Relaxed structures from a DFT study of N on Ge's site next to interstitial H in Ge (Fd-3m)

They can include metastable forms and reference structures, such as a clean host or a free molecule. Learned potentials proposed many of the starting structures, and made any amorphous part.

A periodic cell (Ge255HN), relaxed in HSE06:
257
Lattice="-11.372 11.372 11.372 11.372 -11.372 11.372 11.372 11.372 -11.372" pbc="T T T"
Ge 8.539 8.541 -8.535
Ge 9.963 10.021 -7.173
Ge 7.178 12.807 -7.173
Ge 7.112 7.116 -7.11
Ge 12.793 7.11 -7.107
Ge 8.523 5.69 -5.685
Ge 14.217 5.687 -5.682
Ge 5.686 8.529 -5.686
Ge 11.374 8.569 -5.725
Ge 8.541 11.384 -5.702
Ge 5.726 14.217 -5.725
Ge 7.097 4.27 -4.255
Ge 12.788 4.267 -4.267
Ge 4.263 7.107 -4.261
Ge 9.951 7.133 -4.29
Ge 7.114 9.957 -4.278
Ge 4.29 12.794 -4.29
Ge 11.368 5.701 -2.857
Ge 8.527 8.531 -2.851
Ge 5.688 11.37 -2.851
Ge 2.857 14.211 -2.857
Ge 8.522 2.844 -2.842
Ge 14.208 2.847 -2.841
Ge 5.666 5.678 -2.831
Ge 2.834 8.509 -2.831
Ge 7.099 1.43 -1.413
Ge 12.789 1.431 -1.412
Ge 4.23 4.29 -1.377
Ge 9.948 4.271 -1.429
Ge 15.633 4.265 -1.421
Ge 1.446 7.073 -1.377
Ge 7.101 7.109 -1.425
Ge 12.793 7.11 -1.428
Ge 4.266 9.945 -1.425
Ge 9.951 9.952 -1.427
Ge 1.427 12.791 -1.429
Ge 7.108 12.794 -1.427
Ge 4.266 15.637 -1.428
Ge 1.422 18.476 -1.421
Ge 8.522 0 0.002
Ge 14.208 0.001 0.005
Ge 2.736 0.092 0.027
Ge 5.67 2.847 0.004
Ge 11.366 2.849 0.007
Ge 17.051 2.837 -0.006
Ge 8.524 5.684 -0.005
Ge 14.212 5.689 0.001
Ge 0.003 8.513 0.004
Ge 11.371 8.528 -0.005
Ge 5.709 8.552 0.003
Ge 2.841 11.367 -0.005
Ge 8.541 11.384 -0.004
Ge 0.006 14.21 0.007
Ge 5.685 14.215 -0.005
Ge 2.845 17.056 0.001
Ge 2.867 5.71 0.098
H 0.223 3.066 0.223
Ge 7.097 -1.412 1.428
Ge 12.788 -1.424 1.425
Ge 18.479 -1.422 1.421
Ge 9.948 1.413 1.428
Ge 15.633 1.421 1.423
Ge 4.23 1.466 1.447
Ge 1.419 4.263 1.42
Ge 7.101 4.265 1.423
Ge 12.792 4.268 1.425
Ge 18.468 4.262 1.419
Ge -1.378 7.073 1.447
Ge 4.304 7.147 1.441
Ge 9.95 7.103 1.413
Ge 1.422 9.945 1.423
Ge 7.125 9.968 1.419
Ge -1.43 12.791 1.428
Ge 4.26 12.793 1.413
Ge 1.424 15.635 1.425
Ge -1.422 18.476 1.423
Ge 1.418 21.311 1.419
Ge 0.026 0.092 2.737
Ge 2.845 -2.846 2.846
Ge 8.523 -2.843 2.847
Ge 14.217 -2.84 2.844
Ge 5.666 0.011 2.835
Ge 17.07 0.01 2.837
Ge 8.524 2.838 2.842
Ge 14.212 2.843 2.846
Ge 11.368 5.687 2.845
Ge -2.832 8.509 2.835
Ge 8.533 8.526 2.833
Ge -0.006 11.367 2.842
Ge 5.683 11.377 2.833
Ge 2.844 14.212 2.845
Ge 0 17.056 2.846
Ge 11.368 -0.015 2.858
Ge 2.867 2.941 2.867
Ge 0.097 5.71 2.867
Ge 5.7 5.698 2.855
Ge 2.854 8.544 2.855
Ge -2.858 14.211 2.858
Ge 1.446 1.466 4.231
Ge -1.378 4.29 4.231
Ge 9.955 9.941 4.248
Ge 7.098 12.798 4.248
Ge 7.112 -4.267 4.274
Ge 12.793 -4.265 4.267
Ge 4.263 -1.419 4.264
Ge 9.951 -1.448 4.291
Ge 15.645 -1.417 4.262
Ge 7.101 1.418 4.266
Ge 12.793 1.415 4.267
Ge 4.304 4.283 4.305
Ge 9.95 4.256 4.261
Ge 15.638 4.265 4.265
Ge -4.262 7.107 4.264
Ge 1.44 7.147 4.305
Ge 7.121 7.11 4.268
Ge 12.794 7.108 4.265
Ge -1.426 9.945 4.266
Ge 4.267 9.965 4.268
Ge -4.291 12.794 4.291
Ge 1.412 12.793 4.261
Ge -1.428 15.637 4.267
Ge 4.264 15.638 4.265
Ge 8.503 11.346 5.645
Ge 8.539 -5.692 5.698
Ge 14.217 -5.684 5.683
Ge 11.374 -2.882 5.727
Ge 5.686 -2.844 5.687
Ge 2.834 0.011 5.667
Ge 8.527 -0.008 5.689
Ge 14.218 -0.006 5.687
Ge 0.003 2.847 5.671
Ge 5.709 2.845 5.71
Ge 11.371 2.838 5.686
Ge -2.832 5.678 5.667
Ge 2.854 5.698 5.701
Ge 8.533 5.676 5.684
Ge 14.215 5.688 5.69
Ge -5.687 8.529 5.687
Ge 5.679 8.522 5.679
Ge 11.368 8.528 5.686
Ge 0.002 8.552 5.71
Ge -2.852 11.37 5.689
Ge 2.832 11.377 5.684
Ge -5.726 14.217 5.727
Ge -0.005 14.215 5.686
Ge 5.685 14.211 5.686
Ge 7.107 -7.109 7.108
Ge 4.273 -4.267 7.113
Ge 1.427 -1.412 7.098
Ge 7.114 -1.436 7.114
Ge 12.799 -1.432 7.117
Ge -1.414 1.43 7.1
Ge 4.266 1.418 7.102
Ge 9.951 1.416 7.109
Ge -4.256 4.27 7.098
Ge 1.422 4.265 7.102
Ge 7.125 4.261 7.126
Ge 12.796 4.26 7.105
Ge -7.111 7.116 7.113
Ge -1.426 7.109 7.102
Ge 4.267 7.11 7.122
Ge 9.955 7.09 7.099
Ge 7.095 9.939 7.096
Ge -4.279 9.957 7.114
Ge 1.418 9.968 7.126
Ge -1.428 12.794 7.109
Ge 4.247 12.798 7.099
Ge 9.918 12.761 7.052
Ge 9.963 -4.33 7.179
Ge -7.174 12.807 7.179
Ge 5.698 -5.692 8.54
Ge 8.541 -2.859 8.542
Ge 2.846 -2.843 8.524
Ge 0.001 0.001 8.523
Ge 5.688 -0.008 8.528
Ge 11.373 -0.006 8.53
Ge -2.843 2.844 8.523
Ge 2.841 2.838 8.525
Ge 8.541 2.839 8.542
Ge -5.686 5.69 8.524
Ge -0.006 5.684 8.524
Ge 5.683 5.676 8.534
Ge 11.376 5.679 8.531
Ge -8.536 8.541 8.54
Ge -2.852 8.531 8.528
Ge 2.832 8.526 8.534
Ge 8.503 8.488 8.504
Ge 5.645 11.346 8.504
Ge 11.295 11.334 8.491
Ge -5.703 11.384 8.542
Ge -0.005 11.384 8.542
Ge 8.49 14.138 8.491
Ge 14.108 -8.502 8.622
Ge 11.398 -5.792 8.622
Ge 1.427 1.413 9.949
Ge -1.43 4.271 9.949
Ge 9.918 9.895 9.919
Ge 7.051 12.761 9.919
Ge 12.515 -9.91 9.991
Ge 9.99 -7.385 9.991
Ge 7.178 -4.33 9.964
Ge 4.29 -1.448 9.952
Ge 9.958 -1.43 9.959
Ge 7.108 1.416 9.951
Ge 4.26 4.256 9.951
Ge 9.959 4.261 9.96
Ge -4.291 7.133 9.952
Ge 1.412 7.103 9.951
Ge 7.098 7.09 9.956
Ge 4.247 9.941 9.956
Ge -7.174 10.021 9.964
Ge -1.428 9.952 9.951
N 10.989 -8.912 10.99
Ge 8.49 11.334 11.296
Ge 8.621 -5.792 11.399
Ge 5.726 -2.883 11.375
Ge 2.857 -0.015 11.369
Ge 8.529 -0.006 11.374
Ge 0.006 2.849 11.367
Ge 5.685 2.838 11.372
Ge -2.858 5.701 11.369
Ge 2.844 5.687 11.369
Ge 8.53 5.679 11.377
Ge -0.006 8.528 11.372
Ge 5.685 8.528 11.369
Ge 11.365 8.522 11.366
Ge -5.726 8.569 11.375
Ge 9.99 -9.91 12.516
Ge 4.266 -4.265 12.794
Ge 1.424 -1.424 12.789
Ge 7.116 -1.432 12.8
Ge -1.413 1.431 12.79
Ge 4.266 1.415 12.794
Ge -4.268 4.267 12.789
Ge 1.424 4.268 12.793
Ge 7.104 4.26 12.797
Ge -7.108 7.11 12.794
Ge -1.428 7.11 12.794
Ge 4.264 7.108 12.795
Ge 8.621 -8.502 14.109
Ge 5.683 -5.684 14.218
Ge 2.843 -2.84 14.218
Ge 0.004 0.001 14.209
Ge 5.686 -0.006 14.219
Ge -2.842 2.847 14.209
Ge 2.845 2.843 14.213
Ge -5.683 5.687 14.218
Ge 0 5.689 14.213
Ge 5.689 5.688 14.216
Ge 4.261 -1.417 15.646
Ge 1.422 1.421 15.634
Ge -1.422 4.265 15.634
Ge 4.264 4.265 15.639
Ge 2.836 0.01 17.07
Ge -0.007 2.837 17.052
Ge 1.42 -1.422 18.48
Ge 1.418 4.262 18.469

A periodic cell (Ge255HN, charge -1, net moment 1 μB), relaxed in HSE06:
257
Lattice="-11.372 11.372 11.372 11.372 -11.372 11.372 11.372 11.372 -11.372" pbc="T T T"
Ge 8.526 8.533 -8.518
Ge 11.297 11.374 -8.485
Ge 8.529 14.141 -8.485
Ge 12.793 7.123 -7.108
Ge 9.944 9.926 -7.064
Ge 7.082 12.788 -7.064
Ge 8.528 5.683 -5.683
Ge 14.218 5.692 -5.689
Ge 5.688 8.532 -5.688
Ge 11.367 8.51 -5.657
Ge 8.519 11.363 -5.665
Ge 5.666 14.212 -5.657
Ge 12.797 4.265 -4.267
Ge 12.798 9.941 -4.253
Ge 9.948 12.793 -4.257
Ge 7.097 15.642 -4.253
Ge 9.95 7.09 -4.245
Ge 7.102 9.946 -4.25
Ge 4.246 12.794 -4.245
Ge 14.222 2.846 -2.845
Ge 5.684 5.689 -2.848
Ge 11.372 5.671 -2.831
Ge 8.526 8.522 -2.835
Ge 14.224 8.517 -2.837
Ge 5.677 11.37 -2.835
Ge 11.372 11.367 -2.839
Ge 8.523 14.216 -2.839
Ge 5.673 17.068 -2.837
Ge 7.092 1.426 -1.42
Ge 12.797 1.429 -1.422
Ge 18.518 1.397 -1.392
Ge 4.255 4.282 -1.426
Ge 9.946 4.253 -1.417
Ge 15.652 4.254 -1.417
Ge 1.438 7.099 -1.426
Ge 7.102 7.104 -1.419
Ge 12.8 7.096 -1.417
Ge 4.26 9.946 -1.419
Ge 9.95 9.945 -1.419
Ge 7.101 12.795 -1.419
Ge 4.252 15.644 -1.417
Ge 8.517 0.006 0.002
Ge 14.224 0.01 -0.004
Ge 2.678 0.17 -0.017
Ge 5.665 2.847 -0.002
Ge 11.372 2.841 0.006
Ge 17.085 2.838 0.001
Ge 2.804 5.648 0.021
Ge 8.521 5.676 0
Ge 14.226 5.676 0.002
Ge 0.002 8.509 -0.002
Ge 5.672 8.516 0.004
Ge 11.373 8.52 -0.002
Ge 2.831 11.365 0
Ge 8.522 11.366 -0.002
Ge -0.003 14.216 0.006
Ge 5.676 14.217 -0.002
Ge 2.832 17.07 0.002
Ge 19.947 0.047 0.104
Ge 1.372 -1.361 1.435
Ge 7.085 -1.408 1.421
Ge 12.795 -1.409 1.41
Ge 18.483 -1.417 1.424
Ge 4.222 1.449 1.426
Ge 9.944 1.425 1.423
Ge 15.651 1.424 1.424
Ge -1.32 1.524 1.443
Ge 1.346 4.19 1.389
Ge 7.093 4.261 1.423
Ge 12.797 4.262 1.425
Ge -1.395 7.066 1.426
Ge 4.243 7.087 1.418
Ge 9.947 7.097 1.415
Ge 1.417 9.938 1.423
Ge 7.098 9.942 1.416
Ge 12.801 9.939 1.416
Ge -1.419 12.788 1.423
Ge 4.253 12.791 1.415
Ge 9.946 12.79 1.415
Ge 1.418 15.642 1.425
Ge 7.095 15.645 1.416
Ge -1.42 18.495 1.424
Ge 2.82 -2.806 2.828
Ge 8.516 -2.836 2.835
Ge 5.657 0.013 2.834
Ge 11.371 0.007 2.837
Ge 8.52 2.843 2.847
Ge 14.223 2.843 2.845
Ge 5.669 5.677 2.848
Ge 11.371 5.684 2.844
Ge -2.831 8.501 2.834
Ge 2.833 8.513 2.848
Ge 8.521 8.515 2.832
Ge -0.001 11.364 2.847
Ge 5.671 11.365 2.832
Ge 11.372 11.364 2.83
Ge -2.838 14.216 2.837
Ge 2.84 14.215 2.844
Ge 8.52 14.216 2.83
Ge -0.001 17.067 2.845
Ge 17.061 -0.002 2.854
Ge 2.808 2.856 2.86
Ge 0.012 5.652 2.86
Ge 9.946 9.937 4.243
Ge 7.093 12.791 4.243
Ge 4.254 -1.416 4.267
Ge 9.944 -1.413 4.252
Ge 15.632 -1.419 4.264
Ge 1.405 1.401 4.273
Ge 7.092 1.42 4.264
Ge 12.795 1.424 4.264
Ge -1.443 4.249 4.273
Ge 4.252 4.258 4.279
Ge 9.945 4.266 4.267
Ge 15.651 4.265 4.264
Ge -4.26 7.098 4.267
Ge 1.414 7.097 4.279
Ge 7.099 7.101 4.263
Ge 12.794 7.109 4.264
Ge -1.424 9.936 4.264
Ge 4.257 9.943 4.263
Ge 1.422 12.789 4.267
Ge -1.42 15.639 4.264
Ge 4.264 15.639 4.264
Ge -4.264 18.476 4.264
Ge 8.511 11.355 5.643
Ge 5.682 -2.842 5.683
Ge 11.373 -2.833 5.663
Ge 2.837 0.001 5.697
Ge 8.521 -0.004 5.684
Ge 14.211 0 5.689
Ge -0.004 2.841 5.691
Ge 5.685 2.843 5.698
Ge 11.37 2.844 5.686
Ge -2.843 5.681 5.697
Ge 2.841 5.685 5.7
Ge 8.526 5.69 5.691
Ge 14.22 5.69 5.683
Ge -0.002 8.529 5.698
Ge 5.682 8.526 5.686
Ge 11.368 8.534 5.682
Ge -2.848 11.365 5.684
Ge 2.846 11.371 5.691
Ge 0 14.214 5.686
Ge 5.69 14.213 5.682
Ge 9.927 12.771 7.05
Ge 4.278 -4.272 7.114
Ge 9.951 -4.252 7.075
Ge 15.638 -4.262 7.096
Ge 7.11 -1.435 7.113
Ge 12.789 -1.424 7.105
Ge 4.267 1.413 7.117
Ge 9.946 1.419 7.104
Ge 1.415 4.26 7.115
Ge 7.11 4.264 7.115
Ge 12.793 4.269 7.105
Ge -7.116 7.122 7.114
Ge -1.431 7.111 7.117
Ge 4.264 7.108 7.115
Ge 9.947 7.119 7.112
Ge -4.28 9.955 7.113
Ge 1.42 9.954 7.115
Ge 7.107 9.951 7.102
Ge -1.425 12.791 7.104
Ge 4.275 12.791 7.112
Ge -4.268 15.633 7.105
Ge 11.428 -5.647 8.443
Ge 5.707 -5.7 8.534
Ge 8.537 -2.865 8.532
Ge 14.217 -2.844 8.524
Ge 5.693 -0.011 8.534
Ge 11.365 -0.006 8.528
Ge 2.845 2.84 8.533
Ge 8.534 2.843 8.533
Ge 14.199 2.844 8.541
Ge -0.004 5.689 8.533
Ge 5.691 5.69 8.535
Ge 11.374 5.695 8.527
Ge -2.855 8.537 8.534
Ge 2.846 8.535 8.535
Ge 8.534 8.55 8.539
Ge -5.709 11.381 8.532
Ge -0.001 11.378 8.533
Ge 5.706 11.378 8.539
Ge 11.332 11.39 8.508
Ge -2.85 14.209 8.528
Ge 8.546 14.176 8.508
Ge 12.661 -9.721 9.793
Ge 10.179 -7.239 9.793
Ge 7.207 -4.368 9.968
Ge 4.302 -1.463 9.956
Ge 9.954 -1.435 9.952
Ge 1.43 1.409 9.953
Ge 7.115 1.414 9.952
Ge 12.781 1.418 9.955
Ge -1.435 4.274 9.953
Ge 4.267 4.264 9.951
Ge 9.956 4.269 9.95
Ge -4.307 7.147 9.956
Ge 1.42 7.111 9.951
Ge 7.111 7.118 9.951
Ge 12.782 7.124 9.955
Ge -1.43 9.959 9.952
Ge 4.274 9.955 9.951
Ge 9.925 9.99 9.98
Ge -7.212 10.051 9.968
N 11.579 -8.321 10.521
H 11.143 -8.756 11.349
Ge 8.698 -5.85 11.355
Ge 5.746 -2.906 11.366
Ge 2.864 -0.025 11.366
Ge 8.534 -0.011 11.374
Ge -0.005 2.84 11.366
Ge 5.693 2.84 11.369
Ge -2.869 5.708 11.366
Ge 2.841 5.685 11.37
Ge 8.538 5.696 11.368
Ge -0.004 8.537 11.369
Ge 5.688 8.533 11.379
Ge -5.75 8.59 11.366
Ge 11.366 8.557 11.373
Ge 7.167 -7.156 12.808
Ge 4.287 -4.284 12.794
Ge 7.12 -1.443 12.793
Ge 4.272 1.412 12.786
Ge 1.417 4.261 12.786
Ge 7.119 4.267 12.782
Ge -7.128 7.131 12.794
Ge -1.432 7.116 12.786
Ge 4.264 7.108 12.786
Ge 5.722 -5.708 14.2
Ge 2.854 -2.855 14.207
Ge 5.692 -0.012 14.207
Ge 2.845 2.837 14.2
Ge -5.699 5.698 14.207
Ge -0.007 5.689 14.2
Ge 5.697 5.689 14.198
Ge 2.844 8.542 14.198
Ge 4.264 -1.426 15.633
Ge 1.421 1.418 15.62
Ge 7.114 1.417 15.624
Ge -1.426 4.265 15.62
Ge 4.28 4.263 15.604
Ge -4.27 7.108 15.633
Ge 1.419 7.124 15.604
Ge 2.837 -0.002 17.048
Ge -0.001 2.843 17.035
Ge 5.695 2.845 17.035
Ge -2.846 5.681 17.048
Ge 2.869 5.713 16.996
Ge 5.686 -2.846 17.055
Ge 4.276 1.423 18.447
Ge 1.455 4.299 18.394
Ge 1.407 -1.407 18.481
Ge -4.251 4.251 18.481
Ge 2.88 2.9 19.815
Ge 2.828 -2.821 19.906

A periodic cell (Ge255HN), relaxed in r2SCAN:
257
Lattice="-11.3521 11.3521 11.3521 11.3521 -11.3521 11.3521 11.3521 11.3521 -11.3521" pbc="T T T"
Ge 8.522 8.526 -8.519
Ge 14.191 8.511 -8.512
Ge 9.944 10.001 -7.157
Ge 7.162 12.783 -7.157
Ge 7.099 7.103 -7.097
Ge 12.771 7.097 -7.094
Ge 8.508 5.68 -5.675
Ge 14.191 5.676 -5.672
Ge 5.675 8.515 -5.676
Ge 11.353 8.552 -5.713
Ge 8.525 11.364 -5.691
Ge 5.713 14.193 -5.713
Ge 12.765 4.259 -4.259
Ge 18.446 4.256 -4.257
Ge 4.255 7.094 -4.254
Ge 9.933 7.12 -4.282
Ge 7.1 9.939 -4.269
Ge 4.281 12.772 -4.282
Ge 7.084 4.263 -4.248
Ge 11.347 5.69 -2.852
Ge 2.851 14.187 -2.852
Ge 8.507 2.839 -2.837
Ge 14.183 2.842 -2.836
Ge 5.656 5.669 -2.827
Ge 2.829 8.496 -2.827
Ge 8.511 8.516 -2.845
Ge 5.677 11.351 -2.845
Ge 7.087 1.427 -1.411
Ge 12.767 1.428 -1.409
Ge 4.224 4.28 -1.378
Ge 9.93 4.263 -1.426
Ge 15.605 4.258 -1.419
Ge 1.441 7.063 -1.379
Ge 7.089 7.096 -1.422
Ge 12.77 7.097 -1.425
Ge 4.257 9.928 -1.422
Ge 9.932 9.934 -1.424
Ge 7.095 12.772 -1.424
Ge 4.258 15.61 -1.425
Ge 1.418 18.444 -1.419
Ge 8.507 0.001 0.002
Ge 14.183 0.001 0.005
Ge 2.734 0.088 0.025
Ge 5.66 2.841 0.004
Ge 11.346 2.844 0.007
Ge 17.02 2.832 -0.005
Ge 8.508 5.674 -0.004
Ge 14.187 5.679 0.001
Ge 0.002 8.499 0.004
Ge 5.697 8.536 0.003
Ge 11.351 8.514 -0.004
Ge 2.835 11.348 -0.004
Ge 8.525 11.364 -0.003
Ge 0.005 14.185 0.007
Ge 5.675 14.19 -0.004
Ge 2.839 17.026 0.001
Ge 2.86 5.7 0.09
H 0.234 3.073 0.235
Ge 7.084 -1.41 1.425
Ge 12.765 -1.421 1.422
Ge 18.446 -1.419 1.418
Ge 9.93 1.411 1.425
Ge 15.605 1.419 1.42
Ge 4.224 1.459 1.442
Ge 1.425 4.264 1.426
Ge 7.089 4.257 1.42
Ge 12.769 4.26 1.423
Ge 18.435 4.255 1.417
Ge -1.38 7.063 1.442
Ge 4.294 7.133 1.438
Ge 9.931 7.091 1.411
Ge 1.418 9.928 1.42
Ge 7.111 9.95 1.416
Ge 4.252 12.771 1.411
Ge 1.421 15.608 1.423
Ge -1.42 18.444 1.42
Ge 1.415 21.274 1.417
Ge 0.023 0.088 2.736
Ge 8.508 -2.837 2.842
Ge 14.191 -2.834 2.839
Ge 5.656 0.011 2.831
Ge 17.038 0.01 2.833
Ge 8.508 2.833 2.837
Ge 14.187 2.838 2.841
Ge 5.689 5.687 2.849
Ge 11.348 5.677 2.84
Ge 17.024 5.678 2.84
Ge -2.828 8.496 2.831
Ge 2.848 8.528 2.849
Ge 8.517 8.512 2.829
Ge -0.006 11.348 2.837
Ge 5.673 11.357 2.829
Ge 2.838 14.187 2.84
Ge -0.001 17.026 2.841
Ge 11.347 -0.014 2.852
Ge 2.86 2.927 2.862
Ge 0.088 5.7 2.862
Ge -2.853 14.187 2.852
Ge 1.441 1.459 4.226
Ge -1.38 4.28 4.226
Ge 9.937 9.925 4.241
Ge 7.085 12.776 4.241
Ge 7.099 -4.259 4.266
Ge 12.771 -4.257 4.26
Ge 4.255 -1.417 4.257
Ge 9.933 -1.444 4.282
Ge 15.616 -1.414 4.255
Ge 7.088 1.416 4.259
Ge 12.77 1.413 4.26
Ge 9.931 4.249 4.253
Ge 4.294 4.275 4.295
Ge 15.61 4.258 4.258
Ge -4.256 7.094 4.257
Ge 1.436 7.133 4.295
Ge 7.108 7.097 4.26
Ge 12.771 7.095 4.258
Ge -1.424 9.928 4.259
Ge 4.258 9.947 4.26
Ge -4.283 12.772 4.282
Ge 1.41 12.771 4.253
Ge -1.426 15.609 4.26
Ge 4.256 15.61 4.258
Ge 8.489 11.328 5.638
Ge 8.522 -5.682 5.688
Ge 14.191 -5.674 5.673
Ge 11.353 -2.875 5.715
Ge 5.675 -2.839 5.677
Ge 2.829 0.011 5.658
Ge 8.511 -0.008 5.679
Ge 14.192 -0.005 5.677
Ge 0.002 2.841 5.662
Ge 5.697 2.84 5.699
Ge 11.351 2.833 5.676
Ge -2.829 5.669 5.658
Ge 2.848 5.687 5.691
Ge 8.517 5.666 5.674
Ge 14.189 5.678 5.68
Ge -5.678 8.515 5.677
Ge 0.001 8.536 5.699
Ge 5.668 8.507 5.67
Ge 11.347 8.513 5.676
Ge -2.847 11.35 5.679
Ge 2.827 11.357 5.674
Ge -5.715 14.193 5.715
Ge -0.006 14.19 5.676
Ge 5.674 14.186 5.676
Ge 9.901 12.74 7.043
Ge 4.264 -4.26 7.1
Ge 1.423 -1.41 7.086
Ge 7.1 -1.432 7.101
Ge 12.775 -1.428 7.104
Ge -1.413 1.426 7.088
Ge 4.257 1.416 7.09
Ge 9.932 1.414 7.097
Ge -4.249 4.263 7.086
Ge 1.418 4.257 7.09
Ge 7.111 4.254 7.112
Ge 12.772 4.253 7.093
Ge -7.099 7.104 7.1
Ge -1.424 7.097 7.09
Ge 4.258 7.097 7.109
Ge 9.937 7.079 7.087
Ge -4.271 9.939 7.101
Ge 7.082 9.922 7.084
Ge 12.769 9.933 7.095
Ge 1.415 9.95 7.112
Ge -1.426 12.772 7.097
Ge 4.24 12.776 7.087
Ge 9.944 -4.319 7.163
Ge -7.159 12.783 7.163
Ge 5.686 -5.682 8.524
Ge 8.525 -2.853 8.526
Ge 2.84 -2.838 8.51
Ge 0 0 8.509
Ge 5.677 -0.008 8.513
Ge 11.352 -0.006 8.515
Ge -2.839 2.839 8.509
Ge 2.835 2.833 8.51
Ge 8.525 2.834 8.527
Ge -5.677 5.68 8.51
Ge -0.006 5.674 8.51
Ge 5.672 5.666 8.519
Ge 11.355 5.67 8.516
Ge -8.521 8.526 8.524
Ge -2.847 8.516 8.513
Ge 2.827 8.512 8.519
Ge 8.489 8.475 8.49
Ge 5.636 11.328 8.49
Ge 11.278 11.316 8.478
Ge -5.693 11.364 8.526
Ge -0.005 11.364 8.526
Ge 8.477 14.117 8.479
Ge 14.086 -8.49 8.602
Ge 11.375 -5.779 8.602
Ge 7.162 -4.319 9.945
Ge 4.281 -1.444 9.934
Ge 9.94 -1.426 9.941
Ge 1.424 1.411 9.931
Ge 7.095 1.414 9.934
Ge 12.776 1.417 9.926
Ge 4.252 4.249 9.933
Ge -1.428 4.263 9.931
Ge 9.941 4.254 9.943
Ge -4.283 7.12 9.934
Ge 1.409 7.091 9.933
Ge 7.085 7.079 9.938
Ge -1.426 9.934 9.934
Ge 4.239 9.924 9.938
Ge 9.901 9.88 9.903
Ge -7.159 10.001 9.945
Ge 7.041 12.74 9.903
Ge 12.504 -9.895 9.972
Ge 9.97 -7.361 9.972
N 10.977 -8.888 10.979
Ge 2.851 -0.014 11.349
Ge 0.005 2.844 11.348
Ge -2.853 5.69 11.349
Ge 2.838 5.678 11.349
Ge 5.674 8.513 11.349
Ge 11.345 8.508 11.347
Ge 8.477 11.316 11.28
Ge 8.6 -5.778 11.377
Ge 5.714 -2.876 11.355
Ge 8.514 -0.006 11.354
Ge 5.675 2.833 11.352
Ge 8.514 5.67 11.357
Ge -0.006 8.514 11.352
Ge -5.715 8.553 11.355
Ge 9.97 -9.895 12.506
Ge 4.258 -4.257 12.772
Ge 1.42 -1.421 12.767
Ge 7.103 -1.429 12.777
Ge -1.411 1.428 12.768
Ge 4.258 1.413 12.772
Ge 9.924 1.417 12.777
Ge -4.261 4.259 12.767
Ge 1.421 4.26 12.77
Ge 7.091 4.253 12.774
Ge -7.096 7.097 12.772
Ge -1.426 7.097 12.772
Ge 4.256 7.095 12.773
Ge 8.6 -8.49 14.088
Ge 2.837 -2.835 14.193
Ge 0.003 0.002 14.185
Ge 5.675 -0.005 14.194
Ge -2.838 2.842 14.185
Ge 2.84 2.838 14.188
Ge -5.674 5.677 14.193
Ge -0.001 5.679 14.188
Ge 5.678 5.678 14.191
Ge 4.253 -1.414 15.618
Ge 1.419 1.419 15.607
Ge -1.42 4.258 15.607
Ge 4.256 4.258 15.612
Ge 2.831 0.01 17.04
Ge -0.007 2.832 17.022
Ge 1.415 4.255 18.437
